Relaxed structures: I4/mmm In(101) on Im-3m Nb(110)

5 cells of In(101) on 6 of Nb(110), with [10-1] along [1-1-1]; the film is strained by −1.0% and −2.4% in the plane and +2.9% along its normal. The learned potential PET-MAD placed the film on the substrate, for up to three pairs of terminations. DFT then relaxed up to 6 Å on each side of the interface, with the rest of the substrate held and the rest of the film rigid, and the same atoms of each slab alone.

The interface (In25Nb30), relaxed in r2SCAN+rVV10:
55
Lattice="5.7058 0 0 -2.8529 8.0692 0 0 0 35.84" pbc="T T F"
Nb 1.899 2.686 6.593
Nb 4.752 2.686 6.593
Nb 0.949 5.376 6.593
Nb 3.801 5.376 6.593
Nb -0.003 8.065 6.593
Nb 2.85 8.065 6.593
Nb 0.949 1.343 8.819
Nb 3.802 1.343 8.819
Nb -0.002 4.033 8.819
Nb 2.851 4.033 8.819
Nb -0.953 6.723 8.819
Nb 1.9 6.723 8.819
Nb 0 0 11.166
Nb 2.853 0 11.166
Nb -0.951 2.69 11.166
Nb 1.902 2.69 11.166
Nb -1.902 5.38 11.166
Nb 0.951 5.38 11.166
Nb 0.949 1.351 13.468
Nb 3.791 1.352 13.454
Nb 0.002 4.035 13.455
Nb 2.856 4.036 13.488
Nb -0.949 6.72 13.467
Nb 1.915 6.718 13.454
Nb 5.682 0.018 15.749
Nb 4.713 2.761 15.713
Nb 1.004 5.302 15.714
Nb -1.86 5.491 15.839
Nb 0.007 8.048 15.756
Nb 1.878 2.588 15.854
In 4.089 1.407 18.169
In 0.043 3.976 18.196
In 1.515 6.676 18.175
In 1.384 0.027 18.283
In 2.892 4.084 18.253
In 1.341 3.241 21.009
In -1.51 4.85 21.011
In 4.189 1.613 21.14
In 1.332 6.474 21.137
In 1.354 0.009 21.18
In 1.975 1.605 23.851
In -0.878 3.219 23.851
In 1.975 4.833 23.851
In -0.878 6.447 23.851
In 1.975 8.06 23.851
In 0.099 1.597 26.579
In 2.951 3.211 26.579
In 0.099 4.824 26.579
In 2.951 6.438 26.579
In 0.099 8.052 26.579
In 3.93 1.599 29.335
In 1.077 3.213 29.335
In 3.93 4.827 29.335
In 1.077 6.441 29.335
In -1.776 8.055 29.335

The strained slab of I4/mmm In(101) alone (In25), relaxed in r2SCAN+rVV10:
25
Lattice="5.7058 0 0 -2.8529 8.0692 0 0 0 24" pbc="T T F"
In 0.427 1.593 6.521
In 3.28 3.206 6.521
In 0.427 4.82 6.521
In 3.28 6.434 6.521
In 0.427 8.048 6.521
In 4.154 1.608 9.234
In 1.301 3.222 9.234
In -1.552 4.836 9.234
In 1.301 6.45 9.234
In -1.552 8.064 9.234
In 5.097 0.033 11.982
In 2.244 1.647 11.982
In -0.609 3.261 11.982
In 2.244 4.875 11.982
In -0.609 6.489 11.982
In 3.221 0.025 14.71
In 0.368 1.639 14.71
In 3.221 3.252 14.71
In 0.368 4.866 14.71
In 3.221 6.48 14.71
In 1.346 0.028 17.466
In 4.199 1.641 17.466
In 1.346 3.255 17.466
In -1.507 4.869 17.466
In 1.346 6.483 17.466
